Relaxed structures from a DFT study of B on Al's site in ScAl7N8 (Cm)

They can include metastable forms and reference structures, such as a clean host or a free molecule. Learned potentials proposed many of the starting structures, and made any amorphous part.

A periodic cell (Al27BN32Sc4), relaxed in r2SCAN:
64
Lattice="-5.0116 6.3218 5.4805 5.0116 6.3218 -5.4805 -5.0257 6.3218 -5.484" pbc="T T T"
Al -0.044 11.062 -8.207
N -0.636 9.473 -7.419
Al -2.514 9.532 -7.309
B -2.408 12.646 -7.292
N -0.749 12.644 -7.324
Al -2.514 15.758 -7.309
N -2.867 12.644 -5.706
N -2.942 6.323 -5.48
Al 0.02 6.322 -5.453
N 1.973 6.323 -5.479
Al -5.002 9.482 -5.458
N -3.044 9.472 -5.463
Sc -0.002 9.468 -5.48
N 2.073 9.452 -5.464
Sc -4.96 12.645 -5.522
Al -0.049 12.644 -5.486
Al -5.002 15.807 -5.458
N -3.044 15.817 -5.463
Al -2.461 11.087 -4.606
Al -2.46 14.202 -4.606
N -0.575 7.806 -4.463
Al -2.473 7.886 -4.515
Al 2.551 7.871 -4.497
N -5.61 7.99 -4.503
N -5.604 10.993 -4.519
N -0.59 11.146 -4.507
N -5.604 14.296 -4.519
N -5.61 17.299 -4.502
Al -4.995 11.049 -2.754
N -3.079 11.063 -2.772
Al -4.995 14.24 -2.753
N -3.079 14.225 -2.773
N -3.13 4.739 -2.707
Al 0.07 4.802 -2.704
Al 0.068 7.844 -2.705
Al -5.057 7.904 -2.727
N -3.131 7.907 -2.707
Al 0.029 11.075 -2.747
N 2.014 4.94 -2.609
N 2.011 7.709 -2.611
N -0.619 12.645 -1.95
N -0.666 6.323 -1.919
N -5.647 9.494 -1.939
Al -2.508 12.644 -1.861
Al -2.447 3.157 -1.835
N -0.514 3.177 -1.836
Al -2.529 6.323 -1.831
Al -2.447 9.488 -1.835
N -0.514 9.468 -1.836
Al -7.459 12.645 -1.832
N -5.542 12.645 -1.829
N -3.094 6.323 0.005
Sc -5.014 9.499 0
N -2.939 9.515 0.017
Al -2.47 4.731 0.93
Al -2.47 7.914 0.93
N -5.601 7.821 0.973
Al -7.484 11.081 0.965
Al -2.46 11.096 0.985
N -5.586 11.161 1.019
Al -4.982 7.893 2.733
N -3.071 4.727 2.752
N -3.07 7.919 2.752
Sc -5.005 6.322 5.472

A periodic cell (Al27BN32Sc4, charge +2), relaxed in r2SCAN:
64
Lattice="-5.0116 6.3218 5.4805 5.0116 6.3218 -5.4805 -5.0257 6.3218 -5.484" pbc="T T T"
Al -0.048 11.062 -8.193
N -0.667 9.472 -7.41
N -0.712 12.641 -7.261
Al -2.444 9.211 -7.143
B -2.29 12.643 -7.143
N -2.829 12.642 -5.66
N -2.92 6.32 -5.472
Al 0.019 6.319 -5.478
Sc 0.041 9.466 -5.461
Sc -4.948 12.641 -5.512
N 2.106 9.437 -5.444
Al -5.018 9.481 -5.441
N -3.057 9.454 -5.432
Al -0.013 12.642 -5.431
Al -5.018 15.802 -5.44
N -3.057 15.828 -5.432
Al 2.574 7.798 -4.594
Al -2.438 11.067 -4.585
Al -2.438 14.215 -4.584
N -0.577 7.8 -4.472
Al -2.473 7.865 -4.467
N -5.613 7.972 -4.488
N -5.592 10.991 -4.508
N -0.575 11.127 -4.495
N -5.592 14.291 -4.507
N -5.613 17.31 -4.487
N 1.91 5.494 -2.782
N 1.911 7.148 -2.781
N -3.063 11.043 -2.772
Al -4.968 11.051 -2.76
Al -4.968 14.231 -2.76
N -3.063 14.239 -2.771
N -3.143 4.732 -2.678
Al -0.018 4.859 -2.705
Al -0.018 7.78 -2.706
Al -5.06 7.899 -2.713
N -3.144 7.907 -2.678
Al 0.019 11.068 -2.738
N -0.742 6.32 -1.869
N -5.679 9.488 -1.93
Al -2.498 12.641 -1.901
N -0.613 12.641 -1.948
Al -2.428 3.16 -1.828
N -0.47 3.202 -1.834
Al -2.582 6.319 -1.781
N -0.47 9.436 -1.834
Al -2.429 9.479 -1.827
Al -7.443 12.64 -1.825
N -5.543 12.641 -1.841
Al -7.456 9.747 -1.663
N -3.053 12.642 -0.096
N -3.09 6.319 0.05
Sc -4.971 9.495 0.019
N -2.906 9.524 0.038
Sc -10.003 12.641 -0.018
Al -2.449 4.731 0.935
Al -2.449 7.908 0.936
Al -2.438 11.163 0.887
N -5.586 7.834 0.986
Al -7.485 11.096 1.012
N -5.589 11.161 1.009
Al -4.992 7.892 2.743
N -3.08 4.761 2.753
N -3.08 7.877 2.753

A periodic cell (Al27BN32Sc4, charge +4), relaxed in r2SCAN:
64
Lattice="-5.0116 6.3218 5.4805 5.0116 6.3218 -5.4805 -5.0257 6.3218 -5.484" pbc="T T T"
Al 0.178 10.666 -8.451
B -2.721 12.644 -7.785
N -0.651 9.466 -7.429
Al -2.517 9.531 -7.328
Al -2.517 15.756 -7.328
N -1.879 12.644 -6.501
N -2.76 12.644 -5.555
Al -4.993 9.535 -5.515
N -3.037 9.52 -5.477
Sc 0.039 9.479 -5.499
N 2.099 9.483 -5.473
Al -4.993 15.752 -5.515
N -3.037 15.767 -5.476
Al -2.428 7.867 -4.59
Al 2.56 7.89 -4.604
N -5.606 8.022 -4.552
N -5.606 17.265 -4.553
N -0.562 7.81 -4.525
N -5.579 11.013 -4.517
N -5.579 14.274 -4.517
Al -2.397 10.922 -4.4
N -0.577 11.106 -4.441
Al -2.398 14.366 -4.4
Al -4.833 8.299 -2.971
Al -0.024 4.797 -2.764
Al -0.024 7.846 -2.764
N -3.067 4.721 -2.75
N 1.955 4.96 -2.739
N 1.955 7.683 -2.739
N -3.067 7.922 -2.749
N -3.093 11.039 -2.697
Al -5.01 11.106 -2.735
Al 0.078 11.06 -2.693
Al -5.01 14.181 -2.735
N -3.094 14.248 -2.697
N -0.488 3.2 -1.851
N -0.678 6.322 -1.93
N -0.488 9.443 -1.851
N -5.662 9.499 -1.948
N -0.598 12.643 -1.949
Al -2.396 3.16 -1.795
Al -2.544 6.322 -1.839
Al -2.396 9.483 -1.795
Al -7.451 12.644 -1.845
N -5.548 12.644 -1.819
Al -2.481 12.644 -1.846
Sc 0.047 6.322 -0.053
N -3.117 6.322 -0.008
Sc -4.973 9.487 -0.019
N -2.913 9.482 0.008
Sc -10.013 12.644 -0.021
N -7.958 12.644 -0.027
Al -4.958 12.644 -0.004
N -3.008 12.644 -0.018
Al -4.995 6.322 0.277
Al -2.45 4.729 0.943
Al -2.45 7.914 0.943
Al -7.44 11.099 0.89
Al -2.452 11.075 0.877
N -5.589 7.859 1.039
N -5.574 11.155 0.955
N -3.045 4.716 2.754
Al -4.934 7.905 2.787
N -3.045 7.927 2.754

A periodic cell (Al27BN32Sc4, charge +4, atomic moments summing to 1.4 μB), relaxed in r2SCAN:
64
Lattice="-5.0116 6.3218 5.4805 5.0116 6.3218 -5.4805 -5.0257 6.3218 -5.484" pbc="T T T"
Al 0.176 10.675 -8.447
B -2.728 12.643 -7.794
N -0.648 9.464 -7.432
Al -2.516 9.528 -7.329
Al -2.516 15.759 -7.329
N -1.854 12.644 -6.484
Al -4.993 9.529 -5.516
N -3.041 9.492 -5.485
Sc 0.03 9.479 -5.498
N 2.093 9.483 -5.476
Sc -4.923 12.643 -5.525
N -2.674 12.644 -5.453
Al -4.993 15.758 -5.516
N -3.041 15.796 -5.485
Al -2.435 7.864 -4.596
Al 2.552 7.888 -4.608
N -0.564 7.808 -4.523
N -5.612 8.021 -4.549
N -5.572 11.021 -4.527
N -5.572 14.266 -4.527
N -5.612 17.267 -4.549
Al -2.423 10.909 -4.431
N -0.589 11.106 -4.434
Al -2.423 14.378 -4.431
Al -4.836 8.29 -2.966
Al -0.028 4.797 -2.762
Al -0.028 7.846 -2.762
N -3.065 4.726 -2.747
N 1.951 4.962 -2.737
N 1.951 7.681 -2.737
N -3.065 7.918 -2.747
N -3.095 11.036 -2.709
Al -5.01 11.105 -2.738
Al 0.077 11.053 -2.691
Al -5.01 14.183 -2.738
N -3.095 14.251 -2.709
N -5.66 9.501 -1.951
N -0.6 12.643 -1.956
N -0.49 3.2 -1.85
N -0.664 6.322 -1.906
N -0.49 9.443 -1.85
Al -2.489 12.644 -1.858
Al -2.4 3.156 -1.801
Al -2.536 6.322 -1.832
Al -2.4 9.488 -1.801
Al -7.457 12.643 -1.846
N -5.552 12.644 -1.825
N -3.115 6.322 -0.004
Sc -4.981 9.486 -0.018
N -2.919 9.482 0.005
N -7.965 12.644 -0.03
Al -4.965 12.644 -0.008
N -3.014 12.644 -0.027
Al -4.969 6.322 0.321
Al -2.443 4.728 0.936
Al -2.443 7.915 0.936
Al -7.447 11.102 0.884
Al -2.46 11.077 0.872
N -5.601 7.859 1.046
N -5.576 11.157 0.958
N -3.045 4.716 2.744
N -3.045 7.927 2.744
Al -4.934 7.912 2.789
Sc -4.995 6.322 5.46

A periodic cell (Al27BN32Sc4, charge -2), relaxed in r2SCAN:
64
Lattice="-5.0116 6.3218 5.4805 5.0116 6.3218 -5.4805 -5.0257 6.3218 -5.484" pbc="T T T"
Sc -0.033 12.649 -10.936
Al 0.01 10.993 -8.201
N -0.548 9.372 -7.493
Al -2.538 15.823 -7.355
Al -2.418 9.609 -7.187
N -0.658 12.515 -7.23
B -2.108 11.857 -6.829
N 2.039 9.523 -5.555
Sc -4.925 12.623 -5.559
N -2.854 12.592 -5.623
Al 0.022 6.344 -5.455
N 1.967 6.333 -5.488
Sc -0.075 9.532 -5.513
Al -4.999 15.791 -5.456
N -3.034 15.811 -5.473
N -3.141 9.359 -5.399
Al -5.038 9.455 -5.439
Al -2.382 11.003 -4.697
Al -2.438 14.169 -4.632
Al -2.529 7.845 -4.49
N -0.652 7.823 -4.513
N -5.676 7.977 -4.475
Al 2.479 7.96 -4.542
N -5.624 10.981 -4.516
N -5.583 14.266 -4.54
N -5.61 17.283 -4.484
N -0.515 11.169 -4.385
N 1.834 8.139 -2.863
Al 0.042 7.931 -2.759
Al -4.981 11.024 -2.764
N -3.072 11.038 -2.781
Al -4.944 14.171 -2.785
N -3.042 14.195 -2.802
N -3.09 4.733 -2.74
Al 0.086 4.811 -2.709
Al -5.144 7.848 -2.687
N -3.175 7.882 -2.675
Al 0.06 11.088 -2.669
N 1.998 4.854 -2.623
N -0.654 6.356 -1.955
Al -2.451 3.155 -1.869
N -5.653 9.482 -1.93
Al -2.497 12.62 -1.875
N -0.611 12.674 -1.908
N -0.529 3.186 -1.834
Al -2.522 6.318 -1.825
Al -2.481 9.49 -1.819
N -0.574 9.502 -1.791
N -5.527 12.618 -1.83
Al -7.447 12.686 -1.818
N -3.047 6.343 0.023
Sc -5.015 9.496 0
N -2.95 9.513 0.044
N -7.978 12.614 0.006
Al -4.985 6.297 0.067
Al -2.487 4.739 0.938
Al -7.472 11.069 0.945
N -5.573 7.818 0.988
Al -2.447 7.927 0.971
Al -2.467 11.104 1.014
N -5.579 11.168 1.005
N -3.05 4.821 2.779
Al -4.95 7.912 2.761
N -3.043 7.95 2.791

A periodic cell (Al27BN32Sc4, charge -1, atomic moments summing to 0.5 μB), relaxed in r2SCAN:
64
Lattice="-5.0116 6.3218 5.4805 5.0116 6.3218 -5.4805 -5.0257 6.3218 -5.484" pbc="T T T"
Al -0.032 11.044 -8.219
N -0.624 9.448 -7.442
N -0.716 12.64 -7.36
Al -2.503 9.523 -7.314
B -2.37 12.625 -7.32
Al -2.506 15.763 -7.319
N -2.81 12.639 -5.803
N -2.942 6.322 -5.468
N 1.973 6.324 -5.476
Al -4.998 9.483 -5.463
N -3.04 9.484 -5.46
Sc -0.029 9.468 -5.493
N 2.043 9.46 -5.458
Al -0.074 12.644 -5.495
Al -4.999 15.807 -5.465
N -3.04 15.804 -5.462
Al 0.02 6.323 -5.444
Sc -4.925 12.645 -5.405
Al -2.504 11.133 -4.588
Al -2.506 14.151 -4.59
N -0.575 7.808 -4.456
Al -2.469 7.894 -4.51
Al 2.55 7.881 -4.511
N -5.607 7.988 -4.514
N -5.657 10.944 -4.523
N -0.613 11.15 -4.508
N -5.659 14.347 -4.525
N -5.607 17.302 -4.514
Al -4.953 11.104 -2.797
Al -4.952 14.184 -2.8
N -3.119 4.747 -2.706
Al 0.079 4.819 -2.688
N 2.019 7.737 -2.651
Al 0.079 7.831 -2.691
Al -5.048 7.92 -2.737
N -3.122 7.9 -2.704
N -3.037 11.025 -2.716
Al 0.01 11.072 -2.748
N -3.035 14.267 -2.716
N 2.027 4.918 -2.641
N -5.637 9.518 -1.961
N -0.646 6.325 -1.898
Al -2.513 12.646 -1.86
N -0.623 12.645 -1.947
Al -2.436 3.182 -1.811
N -0.506 3.186 -1.831
Al -2.506 6.324 -1.818
Al -2.438 9.466 -1.81
N -0.508 9.462 -1.832
Al -7.463 12.645 -1.826
N -5.557 12.645 -1.801
N -3.112 6.324 0.007
Sc -5.044 9.499 -0.011
N -2.971 9.512 0.025
Al -2.495 4.73 0.936
Al -2.496 7.918 0.935
N -5.626 7.815 0.972
Al -7.48 11.073 0.969
Al -2.46 11.09 0.969
N -5.585 11.16 1.027
Al -5.003 7.897 2.732
N -3.09 4.735 2.76
N -3.092 7.914 2.76
Sc -5.001 6.323 5.467

A periodic cell (Al27BN32Sc4, charge +1, atomic moments summing to 0.8 μB), relaxed in r2SCAN:
64
Lattice="-5.0116 6.3218 5.4805 5.0116 6.3218 -5.4805 -5.0257 6.3218 -5.484" pbc="T T T"
Al -0.036 11.044 -8.208
N -0.64 9.469 -7.418
Al -2.517 9.524 -7.311
B -2.396 12.644 -7.347
N -0.747 12.645 -7.318
Al -2.516 15.765 -7.311
N -2.769 12.644 -5.712
N -2.958 6.323 -5.484
Al 0.021 6.323 -5.456
N 1.979 6.323 -5.478
Al -5.005 9.482 -5.465
N -3.049 9.468 -5.467
Sc -0.002 9.463 -5.483
N 2.071 9.459 -5.46
Sc -4.933 12.645 -5.522
Al -0.02 12.644 -5.475
Al -5.005 15.808 -5.464
N -3.049 15.822 -5.467
Al -2.459 11.021 -4.568
Al -2.458 14.268 -4.568
N -0.58 7.804 -4.466
Al -2.48 7.877 -4.519
Al 2.547 7.874 -4.506
N -5.615 7.995 -4.497
N -5.593 11.007 -4.528
N -0.6 11.156 -4.507
N -5.593 14.282 -4.528
N -5.615 17.294 -4.497
N -3.087 11.06 -2.765
N -3.087 14.229 -2.766
N -3.127 4.741 -2.707
Al 0.056 4.797 -2.708
Al 0.056 7.848 -2.708
Al -5.048 7.924 -2.728
N -3.127 7.905 -2.707
Al -5.002 11.055 -2.748
Al 0.032 11.074 -2.739
Al -5.002 14.235 -2.748
N 2.002 4.928 -2.616
N 2.002 7.718 -2.616
N -0.627 12.645 -1.957
N -0.656 6.323 -1.9
N -5.651 9.499 -1.938
Al -2.516 12.645 -1.862
Al -2.45 3.163 -1.829
N -0.518 3.174 -1.836
Al -2.528 6.323 -1.826
Al -2.449 9.483 -1.829
N -0.517 9.472 -1.836
Al -7.467 12.644 -1.832
N -5.548 12.645 -1.829
N -3.089 6.323 0.007
Sc -5.014 9.505 -0.003
N -2.941 9.509 0.02
Sc -0.009 12.645 -0.012
Al -2.466 4.735 0.93
Al -2.465 7.911 0.931
N -5.611 7.811 0.973
Al -7.491 11.091 0.961
Al -2.465 11.093 0.975
N -5.592 11.164 1.014
N -3.073 4.727 2.746
Al -4.98 7.894 2.742
N -3.073 7.918 2.746

A periodic cell (Al27BN32Sc4, charge +3, atomic moments summing to 0.7 μB), relaxed in r2SCAN:
64
Lattice="-5.0116 6.3218 5.4805 5.0116 6.3218 -5.4805 -5.0257 6.3218 -5.484" pbc="T T T"
Al 0.17 10.672 -8.441
B -2.668 12.643 -7.713
N -0.649 9.455 -7.431
Al -2.52 9.538 -7.323
Al -2.519 15.749 -7.323
N -1.757 12.644 -6.498
Al 0.049 6.322 -5.483
Al -4.989 9.534 -5.512
N -3.038 9.498 -5.474
Sc 0.028 9.479 -5.494
N 2.094 9.476 -5.474
Sc -4.912 12.643 -5.544
N -2.742 12.644 -5.494
Al -4.989 15.753 -5.512
N -3.038 15.79 -5.475
Al -0.044 12.643 -5.248
Al -2.432 7.874 -4.592
Al 2.548 7.885 -4.583
N -0.564 7.807 -4.517
N -5.612 8.019 -4.546
N -5.582 11.02 -4.527
Al -2.423 10.981 -4.464
N -5.582 14.267 -4.527
Al -2.423 14.307 -4.464
N -5.612 17.268 -4.546
N -0.578 11.096 -4.437
Al -4.842 8.294 -2.96
Al -0.007 4.802 -2.758
Al -0.007 7.841 -2.758
N -3.073 4.724 -2.746
N 1.956 4.963 -2.718
N 1.956 7.68 -2.718
N -3.073 7.92 -2.746
N -3.09 11.041 -2.715
Al -5.006 11.107 -2.744
Al 0.072 11.06 -2.704
Al -5.006 14.181 -2.744
N -3.09 14.247 -2.715
N -5.661 9.51 -1.95
N -0.677 6.322 -1.92
Al -2.485 12.644 -1.857
N -0.598 12.643 -1.945
Al -2.4 3.149 -1.806
N -0.49 3.199 -1.848
Al -2.542 6.322 -1.832
N -0.49 9.445 -1.848
Al -2.4 9.494 -1.805
Al -7.455 12.644 -1.845
N -5.549 12.644 -1.822
N -3.146 6.322 -0.016
Sc -4.984 9.486 -0.013
N -2.918 9.49 0.007
Sc -10.015 12.644 -0.02
N -7.959 12.644 -0.023
N -3.012 12.644 -0.02
Al -2.458 4.736 0.93
Al -2.458 7.907 0.93
Al -7.444 11.091 0.888
Al -2.463 11.081 0.898
N -5.589 7.869 1.044
N -5.575 11.159 0.964
N -3.045 4.717 2.749
N -3.045 7.927 2.749
Al -4.939 7.905 2.777

A periodic cell (Al27BN32Sc4), relaxed in r2SCAN:
64
Lattice="-5.0116 6.3218 5.4805 5.0116 6.3218 -5.4805 -5.0257 6.3218 -5.484" pbc="T T T"
Al 0.032 11.029 -8.205
N -0.641 9.488 -7.384
Al -2.531 9.497 -7.328
Al -2.454 12.643 -7.332
N -0.535 12.643 -7.326
Al -2.53 15.788 -7.328
N -3.114 6.321 -5.482
N 2.38 6.321 -5.46
Sc 4.783 6.322 -5.481
Sc -0.021 9.398 -5.469
Al -4.99 9.532 -5.453
N -3.042 9.499 -5.47
N 2.059 9.486 -5.482
Sc -5.02 12.643 -5.486
N -2.944 12.643 -5.492
Al -4.99 15.753 -5.454
N -3.042 15.787 -5.47
B -0.532 6.32 -5.419
N -0.646 7.6 -4.629
Al -2.581 7.864 -4.564
Al 2.591 7.92 -4.546
N -5.559 8.075 -4.472
Al -2.47 11.08 -4.532
N -0.583 11.116 -4.52
Al -2.469 14.205 -4.532
N -5.56 17.211 -4.472
N -5.609 11.015 -4.437
N -5.609 14.27 -4.438
Al 0.003 4.815 -2.804
N 1.914 4.756 -2.751
Al 0.003 7.827 -2.804
N 1.914 7.886 -2.752
Al 0.041 11.067 -2.757
N -3.073 4.721 -2.724
Al -4.979 7.935 -2.725
N -3.073 7.92 -2.724
N -3.1 11.063 -2.715
N -3.1 14.223 -2.715
Al -5.012 11.068 -2.648
Al -5.012 14.218 -2.649
N -0.587 12.643 -2.021
N -0.523 3.197 -1.867
N -0.645 6.321 -1.943
N -0.523 9.444 -1.868
N -5.652 9.476 -1.903
Al -2.445 3.154 -1.826
Al -2.525 6.321 -1.841
Al -2.445 9.487 -1.827
Al -7.555 12.643 -1.785
Al -2.478 12.643 -1.83
N -5.591 12.643 -1.534
Al -5.004 6.321 0.019
N -3.047 6.321 0.013
N -2.953 9.478 -0.002
Sc -5.033 9.566 0.012
Al -2.47 4.733 0.946
Al -2.471 7.909 0.946
Al -2.421 11.043 0.935
Al -7.593 11.1 0.917
N -5.658 11.364 0.852
N -5.594 7.847 0.961
Al -4.971 7.896 2.724
N -3.064 4.746 2.758
N -3.064 7.895 2.758

A periodic cell (Al27BN32Sc4, charge +2), relaxed in r2SCAN:
64
Lattice="-5.0116 6.3218 5.4805 5.0116 6.3218 -5.4805 -5.0257 6.3218 -5.484" pbc="T T T"
Al 0.017 11.052 -8.206
N -0.599 9.487 -7.36
Al -2.499 9.474 -7.337
Al -2.415 12.645 -7.304
N -0.52 12.645 -7.318
N -2.977 9.435 -5.461
Al -4.985 9.483 -5.46
N 1.987 9.462 -5.495
N -2.92 12.645 -5.481
Al -4.985 15.806 -5.46
N -2.977 15.854 -5.461
Sc -0.081 9.293 -5.427
Sc -5.008 12.645 -5.398
Al -2.593 7.794 -4.555
Al 2.519 7.911 -4.558
Al -2.43 11.062 -4.554
Al -2.43 14.227 -4.554
N -0.571 5.53 -4.516
N -0.568 7.11 -4.518
N -5.634 7.993 -4.509
N -5.618 10.947 -4.467
N -0.537 11.08 -4.547
N -5.618 14.342 -4.468
N -5.634 17.296 -4.509
N -3.066 11.033 -2.762
Al 0.049 11.073 -2.761
N -3.067 14.256 -2.762
N -3.069 4.751 -2.744
N 1.944 4.76 -2.735
Al -4.994 7.915 -2.725
N -3.068 7.895 -2.745
N 1.944 7.886 -2.735
Al -4.957 11.026 -2.719
Al -4.957 14.262 -2.719
Al 0.069 4.85 -2.648
Al 0.069 7.796 -2.649
N -0.658 12.644 -2.003
N -0.523 3.202 -1.872
N -0.523 9.444 -1.873
Al -7.511 9.493 -1.856
N -5.61 9.48 -1.88
Al -2.538 12.645 -1.915
Al -2.463 3.17 -1.841
Al -2.524 6.323 -1.803
N -0.638 6.323 -1.831
Al -2.462 9.475 -1.842
Al -7.434 12.645 -1.817
N -5.431 12.644 -1.668
B -4.776 12.646 -0.213
N -8.085 12.645 -0.06
N -3.194 12.645 -0.067
Sc -0.075 12.645 -0.057
Al -4.969 6.323 0.007
N -3.033 6.323 0.027
N -3.024 9.505 -0.014
Sc -5.092 9.674 0.053
Al -2.493 4.717 0.936
N -5.549 7.887 0.934
Al -2.493 7.929 0.935
Al -2.492 11.056 0.922
Al -7.604 11.173 0.926
Al -4.963 7.894 2.72
N -3.047 4.761 2.761
N -3.047 7.885 2.761

A periodic cell (Al27BN32Sc4, charge -2), relaxed in r2SCAN:
64
Lattice="-5.0116 6.3218 5.4805 5.0116 6.3218 -5.4805 -5.0257 6.3218 -5.484" pbc="T T T"
Al 0.052 11.026 -8.123
Al -2.491 9.492 -7.313
N -0.622 9.471 -7.341
Al -2.442 12.658 -7.326
N -0.509 12.678 -7.327
Al -2.528 15.779 -7.332
Al -4.965 9.524 -5.481
N -3.035 9.5 -5.48
N 2.117 9.486 -5.489
N -2.959 12.658 -5.493
N -3.007 15.784 -5.438
Sc 0.011 9.419 -5.3
Al -4.954 15.771 -5.307
N -0.643 7.464 -4.781
Al -2.486 7.873 -4.574
N -0.579 11.271 -4.601
Al 2.61 7.91 -4.546
N -5.532 8.057 -4.511
N -5.576 11.022 -4.489
Al -2.428 11.078 -4.547
Al -2.447 14.198 -4.522
N -5.58 14.254 -4.364
N -5.538 17.239 -4.37
Al -0.013 8.076 -2.921
Al 0.03 4.863 -2.829
Al -4.956 7.933 -2.762
Al 0.02 10.874 -2.836
N -3.045 4.73 -2.705
N 1.937 4.758 -2.736
N -3.053 7.926 -2.729
N 1.966 7.878 -2.747
Al -4.981 11.042 -2.702
N -3.069 11.049 -2.721
N -3.066 14.212 -2.697
Al -4.989 14.203 -2.58
N -0.544 12.591 -2.055
N -0.604 6.41 -2.018
N -0.502 3.209 -1.889
Al -2.468 6.347 -1.862
N -5.639 9.468 -1.944
Al -2.419 3.156 -1.819
Al -2.383 9.484 -1.802
Al -7.569 12.612 -1.795
Al -2.423 12.618 -1.84
N -0.52 9.5 -1.561
N -5.584 12.557 -1.607
Sc -0.003 6.368 -0.053
N -2.983 6.346 0.004
Al -4.948 6.385 -0.013
N -2.949 9.477 0.039
Sc -5.011 9.55 -0.027
N -8.112 12.624 -0.002
B -5.538 12.552 -0.03
N -2.579 12.62 0.01
Sc -0.202 12.602 -0.025
N -5.647 11.296 0.827
Al -2.445 4.728 0.942
Al -7.569 11.096 0.93
N -5.574 7.874 0.961
Al -2.434 7.919 0.974
Al -2.389 11.042 0.96
N -3.045 4.729 2.745
Al -4.956 7.873 2.721
N -3.052 7.889 2.773

A periodic cell (Al27BN32Sc4, charge -2, atomic moments summing to 1 μB), relaxed in r2SCAN:
64
Lattice="-5.0116 6.3218 5.4805 5.0116 6.3218 -5.4805 -5.0257 6.3218 -5.484" pbc="T T T"
Al 0.053 11.012 -8.153
N -0.624 9.47 -7.363
Al -2.501 9.494 -7.335
Al -2.433 12.633 -7.314
N -0.515 12.643 -7.317
Al -2.518 15.78 -7.324
N -3.088 6.335 -5.468
N 2.428 6.312 -5.465
Sc 4.82 6.321 -5.475
Al -4.99 9.527 -5.48
N -3.073 9.508 -5.525
N 2.104 9.495 -5.494
N -2.942 12.632 -5.481
N -3.022 15.783 -5.45
Al -4.962 15.766 -5.386
Sc -0.069 9.416 -5.305
N -0.597 7.469 -4.716
Al -2.466 7.927 -4.539
Al 2.58 7.931 -4.544
N -5.557 8.075 -4.488
N -5.59 11.02 -4.469
Al -2.425 11.032 -4.517
N -0.569 11.256 -4.527
Al -2.45 14.193 -4.53
N -5.574 14.259 -4.404
N -5.53 17.228 -4.419
Al 0.045 7.973 -2.905
Al 0.024 4.839 -2.827
N 1.935 4.756 -2.762
Al 0.064 10.994 -2.784
N -3.05 4.726 -2.719
Al -4.976 7.924 -2.745
N -3.087 7.897 -2.71
N 1.986 7.863 -2.719
Al -4.994 11.055 -2.684
N -3.09 11.065 -2.705
N -3.069 14.214 -2.706
Al -4.985 14.212 -2.605
N -0.605 6.377 -1.997
N -0.544 12.631 -2.021
N -0.519 3.206 -1.894
Al -2.48 6.331 -1.856
N -5.638 9.472 -1.928
Al -2.379 9.473 -1.87
Al -2.437 3.158 -1.819
Al -7.545 12.638 -1.778
Al -2.433 12.63 -1.831
N -0.492 9.484 -1.706
N -5.583 12.587 -1.584
N -2.994 6.336 0.006
Sc 0.016 6.337 -0.036
Al -4.956 6.359 0.003
Sc -4.983 9.549 -0.022
N -2.913 9.475 -0.004
B -5.513 12.567 0.011
N -5.648 11.287 0.831
Al -2.458 4.72 0.944
Al -2.429 7.914 0.95
Al -2.384 11.044 0.935
Al -7.571 11.101 0.919
N -5.573 7.87 0.954
Al -4.956 7.893 2.718
N -3.03 4.748 2.765
N -3.05 7.89 2.75

A periodic cell (Al27BN32Sc4, charge -4), relaxed in r2SCAN:
64
Lattice="-5.0116 6.3218 5.4805 5.0116 6.3218 -5.4805 -5.0257 6.3218 -5.484" pbc="T T T"
Al 0.017 11.002 -8.207
N -0.641 9.425 -7.444
Al -2.51 9.477 -7.358
Al -2.475 12.642 -7.302
N -0.556 12.643 -7.337
Sc -0.048 9.296 -5.517
Al -4.961 9.447 -5.507
N -3.018 9.462 -5.491
N 2.02 9.458 -5.478
N -2.951 12.643 -5.496
Al -4.961 15.838 -5.505
N -3.018 15.824 -5.491
B -0.481 6.322 -5.201
Sc -5.135 12.643 -5.162
Al -2.583 7.835 -4.555
Al 2.616 7.907 -4.558
N -5.653 10.781 -4.561
N -0.592 11.086 -4.597
N -5.654 14.504 -4.559
N -5.527 7.999 -4.491
Al -2.489 11.077 -4.544
Al -2.489 14.208 -4.544
N -5.528 17.287 -4.49
N -0.688 7.63 -4.435
Al -0.015 11.049 -2.816
Al -5.016 11.356 -2.783
Al -5.015 13.93 -2.782
N -3.096 4.745 -2.707
Al 0.01 4.811 -2.69
N 1.934 4.766 -2.748
Al 0.009 7.83 -2.689
N -3.097 7.898 -2.707
N 1.934 7.875 -2.748
Al -4.996 7.962 -2.727
N -3.019 10.991 -2.726
N -3.019 14.295 -2.726
N -0.634 12.643 -2.108
N -5.653 9.538 -1.964
Al -7.362 12.643 -1.958
N -0.542 3.172 -1.857
Al -7.522 9.487 -1.878
N -0.542 9.47 -1.856
Al -2.545 12.643 -1.884
Al -2.456 3.173 -1.81
Al -2.49 6.322 -1.804
N -0.618 6.321 -1.838
Al -2.456 9.47 -1.81
N -5.405 12.645 -1.158
N -8.092 12.643 -0.071
Sc -0.194 12.642 -0.105
Al -5.016 6.321 -0.008
N -3.079 6.321 0.006
N -2.992 9.507 0.003
Sc -5.06 9.667 -0.037
N -2.552 12.643 -0.005
N -5.604 7.878 0.883
Al -7.594 11.129 0.925
Al -2.396 11.057 0.923
Al -2.446 4.74 0.992
Al -2.447 7.902 0.991
N -5.698 11.335 1.044
N -3.171 4.67 2.744
Al -5.027 7.914 2.664
N -3.171 7.971 2.744
